Relaxed structures from a DFT study of these cases:
- bulk polar (Pca21) Hf0.5Zr0.5O2; ordered alloy, stress-free
- bulk bcc Mo; stress-free
- a shorted capacitor of polar (Pca21) Hf0.5Zr0.5O2 (001) between Mo(110) electrodes; 8 cation planes thick, ordered alloy, bcc Mo strained to fit the film, abrupt single-domain model

They can include metastable forms, forms that only their symmetry keeps from distorting, and reference structures, such as a clean host or a free molecule. Many lattices were held, and may come from another functional. Learned potentials proposed many of the starting structures, and made any amorphous part.

A periodic stack of film and electrode (3 F, 24 Hf, 55 Mo, 93 O and 24 Zr atoms), relaxed in r2SCAN+rVV10 with its third lattice vector free:
199
Lattice="5.2453 0 0 0.0046 15.1053 0 1.2144 5.4458 31.6704" pbc="T T T"
Hf 5.118 4.997 0.045
O 0.791 1.583 0.573
O 3.401 5.982 0.629
O 3.397 11.026 0.647
O 0.768 11.625 0.725
O 3.472 0.968 0.771
O 0.827 6.591 0.809
O 1.432 3.953 1.083
O 4.022 8.582 1.137
O 4.066 3.6 1.193
O 1.382 9.069 1.153
O 4.023 13.617 1.168
O 1.379 14.11 1.171
Hf 0.181 2.567 2.423
Zr 2.769 4.996 2.448
Zr 2.789 10.038 2.442
Hf 0.175 7.682 2.477
Hf 0.18 12.684 2.458
Zr 2.81 15.006 2.495
O 1.936 1.628 3.131
O 4.572 0.926 3.214
O 4.538 5.981 3.164
O 1.918 6.674 3.207
O 4.562 11.008 3.186
O 1.939 11.723 3.177
O 3.835 3.612 3.694
O 1.187 3.974 3.656
O 3.853 8.651 3.701
O 1.221 9.042 3.713
O 3.879 13.657 3.731
O 1.228 14.058 3.729
Zr 2.468 2.609 4.975
Hf 5.078 4.957 4.963
Zr 2.465 7.657 5.005
Hf 5.082 9.999 4.992
Zr 2.465 12.682 5.018
Hf 5.093 15.02 5.012
O 0.699 1.619 5.691
O 3.331 5.936 5.671
O 0.691 6.655 5.695
O 3.325 10.968 5.684
O 0.695 11.694 5.71
O 3.324 15.998 5.672
O 4.041 3.585 6.232
O 1.397 3.989 6.215
O 4.039 8.625 6.25
O 1.391 9.028 6.251
O 4.037 13.654 6.269
O 1.394 14.059 6.268
Hf 5.423 2.624 7.504
Zr 2.798 4.965 7.508
Hf 5.421 7.658 7.514
Zr 2.797 10.004 7.531
Hf 5.427 12.697 7.536
Zr 2.805 15.039 7.538
O 1.944 1.66 8.183
O 4.565 5.957 8.213
O 1.942 6.689 8.184
O 4.574 10.991 8.223
O 1.946 11.728 8.205
O 4.581 16.023 8.213
O 3.868 3.59 8.768
O 1.224 3.999 8.765
O 3.871 8.627 8.781
O 1.225 9.03 8.782
O 3.878 13.661 8.798
O 1.234 14.07 8.803
Zr 2.456 2.612 10.044
Hf 5.076 4.954 10.031
Zr 2.459 7.646 10.044
Hf 5.083 9.995 10.045
Zr 2.463 12.691 10.071
Hf 5.082 15.024 10.059
O 3.307 5.915 10.701
O 0.677 6.669 10.724
O 3.309 10.949 10.702
O 0.684 11.707 10.746
O 3.303 15.98 10.697
O 0.678 16.748 10.715
O 4.026 3.58 11.304
O 1.376 3.996 11.302
O 4.027 8.618 11.314
O 1.385 9.028 11.308
O 4.032 13.646 11.333
O 1.383 14.07 11.342
Hf 5.428 2.624 12.563
Zr 2.798 4.95 12.561
Hf 5.428 7.667 12.557
Zr 2.802 10.003 12.57
Hf 5.446 12.702 12.592
Zr 2.815 15.048 12.591
O 4.576 5.944 13.226
O 1.955 6.704 13.192
O 4.608 10.953 13.217
O 1.998 11.767 13.198
O 4.624 15.975 13.192
O 1.988 16.812 13.164
O 3.881 3.573 13.834
O 1.236 4.014 13.849
O 1.249 9.04 13.841
O 3.893 8.616 13.855
O 3.919 13.636 13.864
O 1.274 14.097 13.898
Zr 2.429 2.628 15.092
Hf 5.046 4.975 15.066
Zr 2.462 7.588 15.066
Hf 5.075 9.989 15.06
Zr 2.478 12.698 15.099
Hf 5.061 15.042 15.085
O 0.669 11.773 15.604
O 3.255 15.95 15.557
O 0.646 16.792 15.614
O 3.251 5.855 15.68
O 0.637 6.691 15.717
O 3.33 10.953 15.696
O 4.001 3.55 16.392
O 1.278 4.071 16.423
O 3.99 8.635 16.436
O 1.393 8.951 16.378
O 3.963 13.729 16.448
O 1.324 14.031 16.541
Hf 5.474 7.763 17.595
Zr 2.747 9.944 17.622
Hf 5.372 12.653 17.562
Zr 2.717 15.158 17.573
Hf 5.476 17.808 17.589
Zr 2.798 4.763 17.659
F 4.812 15.843 17.77
O 2.164 17.1 17.813
F 4.249 6.192 18.003
O 0.903 10.861 17.976
F 3.414 11.903 18.015
O 1.585 6.363 18.368
Mo 0.819 10.441 20.023
Mo 2.254 17.371 19.97
Mo 1.603 4.992 20.134
Mo 1.484 7.751 20.102
Mo 4.526 3.597 20.156
Mo 3.791 9.074 20.181
Mo 3.271 11.854 20.242
Mo 5.055 15.922 20.175
Mo 4.174 6.367 20.272
Mo 5.628 13.257 20.314
Mo 2.728 14.561 20.288
Mo 3.165 4.27 22.282
Mo 5.582 5.685 22.279
Mo 2.732 7.037 22.303
Mo 5.147 8.442 22.311
Mo 2.234 9.783 22.325
Mo 4.647 11.148 22.324
Mo 1.793 12.488 22.339
Mo 1.282 15.324 22.312
Mo 3.681 16.658 22.279
Mo 6.083 18.014 22.272
Mo 4.158 13.902 22.384
Mo 1.78 4.98 24.467
Mo 4.154 6.352 24.488
Mo 1.293 7.715 24.502
Mo 3.694 9.094 24.492
Mo 6.086 10.463 24.512
Mo 3.218 11.831 24.534
Mo 5.597 13.217 24.526
Mo 2.729 14.588 24.496
Mo 5.112 15.973 24.499
Mo 2.253 17.34 24.472
Mo 4.639 18.717 24.454
Mo 3.674 16.638 26.641
Mo 6.093 18.028 26.637
Mo 3.222 19.383 26.634
Mo 5.578 5.664 26.675
Mo 2.733 7.053 26.688
Mo 5.113 8.364 26.714
Mo 2.234 9.741 26.679
Mo 4.616 11.127 26.707
Mo 1.783 12.571 26.732
Mo 4.159 13.919 26.719
Mo 1.292 15.275 26.725
Mo 1.877 5.022 28.686
Mo 3.309 11.789 28.732
Mo 4.616 18.598 28.698
Mo 6.12 10.469 28.784
Mo 5.085 16.054 28.778
Mo 4.199 6.242 28.932
Mo 3.626 8.966 28.885
Mo 2.746 14.766 28.906
Mo 2.183 17.322 28.896
Mo 1.132 7.565 28.955
Mo 5.57 13.101 28.959
O 2.54 10.417 30.149
O 5.341 9.153 30.275
O 4.592 14.622 30.275
O 1.92 18.903 30.403
O 4.512 19.763 30.441
O 1.844 13.778 30.483
Zr 3.651 13.097 31.598
Hf 6.28 15.444 31.613
Zr 3.635 18.151 31.601
Hf 6.27 20.431 31.574
Zr 3.791 7.978 31.65

A periodic stack of film and electrode (3 F, 24 Hf, 55 Mo, 93 O and 24 Zr atoms), relaxed in r2SCAN+rVV10 with its third lattice vector free:
199
Lattice="5.2453 0 0 0.0046 15.1053 0 -1.2996 6.587 31.7544" pbc="T T T"
Hf 4.988 0.094 0.039
O 3.362 1.055 0.726
O 3.435 6.034 0.659
O 0.787 6.629 0.682
O 3.351 11.078 0.738
O 0.69 11.682 0.697
O 0.793 1.587 0.781
O 4.043 3.616 1.14
O 1.401 4.064 1.145
O 1.328 14.112 1.136
O 4.012 8.644 1.184
O 1.369 9.106 1.152
O 3.968 13.687 1.151
Zr 2.787 5.026 2.442
Hf 0.167 7.68 2.439
Hf 0.153 2.669 2.469
Zr 2.735 10.033 2.508
Hf 0.093 12.746 2.463
Zr 2.713 15.097 2.461
O 4.508 0.985 3.188
O 1.88 1.674 3.22
O 4.547 6.018 3.191
O 1.924 6.725 3.16
O 4.503 11.06 3.214
O 1.864 11.75 3.167
O 3.829 3.649 3.704
O 1.194 4.045 3.708
O 3.83 8.675 3.726
O 1.175 9.058 3.719
O 3.792 13.729 3.704
O 1.149 14.097 3.707
Zr 2.429 2.666 5.008
Hf -0.19 4.999 4.991
Zr 2.435 7.683 5.009
Hf -0.202 10.031 5
Zr 2.416 12.724 4.996
Hf 5.036 15.088 4.991
O 0.653 1.669 5.709
O 3.294 5.974 5.68
O 0.663 6.697 5.707
O 3.285 11.013 5.69
O 0.662 11.722 5.725
O 3.286 16.05 5.687
O 3.999 13.698 6.247
O 1.355 14.1 6.248
O 4.002 3.633 6.253
O 1.354 4.036 6.253
O 4.002 8.667 6.265
O 1.357 9.064 6.256
Hf 0.137 2.669 7.526
Zr 2.761 5.011 7.531
Hf 0.142 7.701 7.526
Zr 2.754 10.047 7.533
Hf 0.137 12.747 7.524
Zr 2.759 15.087 7.529
O 1.906 1.708 8.19
O 4.53 6.003 8.222
O 1.908 6.739 8.198
O 1.889 11.753 8.238
O 4.539 16.063 8.212
O 4.518 11.052 8.252
O 3.831 3.637 8.785
O 1.187 4.049 8.786
O 3.828 8.68 8.797
O 1.186 9.075 8.793
O 3.831 13.706 8.785
O 1.187 14.107 8.789
Hf -0.195 10.035 10.049
Zr 2.41 2.668 10.06
Hf -0.21 5.002 10.053
Zr 2.421 7.686 10.063
Zr 2.435 12.738 10.069
Hf -0.202 15.078 10.051
O 3.263 5.965 10.709
O 0.628 6.731 10.723
O 3.258 16.024 10.68
O 0.632 16.803 10.708
O 3.319 11.031 10.792
O 0.673 11.712 10.807
O 3.975 3.631 11.316
O 1.331 4.057 11.316
O 4.004 8.681 11.334
O 1.356 9.075 11.335
O 4.004 13.695 11.32
O 1.354 14.104 11.312
Hf 0.139 2.69 12.574
Zr 2.76 5.002 12.597
Hf 0.141 7.692 12.581
Zr 2.767 10.027 12.59
Hf 0.162 12.747 12.587
Zr 2.766 15.122 12.573
O 4.551 5.971 13.209
O 1.93 6.781 13.175
O 4.591 16.023 13.157
O 1.941 16.87 13.151
O 1.92 11.755 13.266
O 4.464 11.124 13.524
O 3.844 3.605 13.848
O 3.89 13.718 13.834
O 1.242 14.098 13.828
O 1.192 4.074 13.856
O 3.851 8.68 13.872
O 1.208 9.093 13.891
Hf -0.258 4.989 15.112
Zr 2.378 7.609 15.111
Zr 2.545 12.735 15.072
Hf -0.212 15.116 15.053
Zr 2.367 17.803 15.12
Hf -0.191 9.952 15.158
O 3.195 16 15.528
O 3.16 5.859 15.591
O 0.577 16.847 15.593
O 0.555 6.75 15.695
O 1.023 11.529 15.796
O 1.34 14.006 16.256
O 3.886 3.579 16.409
O 1.18 4.098 16.427
O 3.875 8.654 16.378
O 3.797 11.272 16.372
O 3.98 13.792 16.434
O 1.294 8.992 16.516
Hf 0.174 12.618 17.358
Zr 2.673 15.188 17.541
Hf 0.078 17.763 17.6
Zr 2.719 4.817 17.702
Hf 0.031 7.693 17.661
Zr 2.741 9.939 17.693
O 1.993 17.077 17.855
O -0.684 15.943 17.954
O 4.057 6.208 18.073
O 1.418 6.349 18.445
O 1.632 11.493 18.413
O 1.107 14.046 18.678
Mo 1.984 17.404 19.992
Mo 0.638 10.361 20.062
Mo -0.546 15.978 20.068
Mo 1.379 4.945 20.166
Mo 3.969 6.353 20.192
Mo 1.258 7.708 20.158
Mo 3.638 9.041 20.183
Mo 2.973 11.84 20.164
Mo 4.307 18.701 20.186
Mo -0.02 13.179 20.297
Mo 2.379 14.563 20.308
Mo 0.092 5.66 22.31
Mo 2.487 7.018 22.313
Mo -0.342 8.394 22.337
Mo 2.015 9.773 22.31
Mo -0.843 11.109 22.307
Mo 1.514 12.467 22.321
Mo 3.883 13.879 22.328
Mo 0.995 15.294 22.296
Mo 3.393 16.648 22.272
Mo 0.564 17.995 22.281
Mo 2.921 19.385 22.295
Mo 3.921 6.331 24.514
Mo 1.059 7.707 24.513
Mo 3.432 9.062 24.515
Mo 0.568 10.433 24.503
Mo 2.952 11.811 24.511
Mo 0.064 13.186 24.492
Mo 2.437 14.59 24.492
Mo -0.425 15.959 24.467
Mo 1.979 17.336 24.464
Mo -0.873 18.681 24.47
Mo 1.525 20.061 24.483
Mo 3.877 13.904 26.641
Mo 1.025 15.275 26.65
Mo 0.113 5.615 26.66
Mo 2.502 7.015 26.693
Mo -0.376 8.431 26.744
Mo 1.991 9.763 26.742
Mo -0.915 11.105 26.712
Mo 1.487 12.504 26.66
Mo 3.394 16.626 26.693
Mo 0.56 18.008 26.651
Mo 2.963 19.351 26.692
Mo -0.384 16.032 28.675
Mo 1.541 19.964 28.702
Mo 4.047 6.395 28.755
Mo 1.149 7.645 28.784
Mo 2.882 11.943 28.77
Mo 0.041 13.162 28.756
Mo 2.308 14.489 28.812
Mo 0.541 10.578 28.879
Mo 2.043 17.332 28.939
Mo -0.921 18.554 28.892
Mo 3.484 8.924 29.032
O 2.214 10.713 30.351
O 2.109 15.793 30.496
O -0.564 9.931 30.557
F -0.611 15.107 30.632
F -0.963 20.133 30.593
F 1.759 20.914 30.673
Zr 1.161 9.271 31.618
Hf 3.803 11.56 31.668
Zr 1.182 14.257 31.712
Hf 3.668 16.65 31.708
Zr 1.061 19.208 31.733
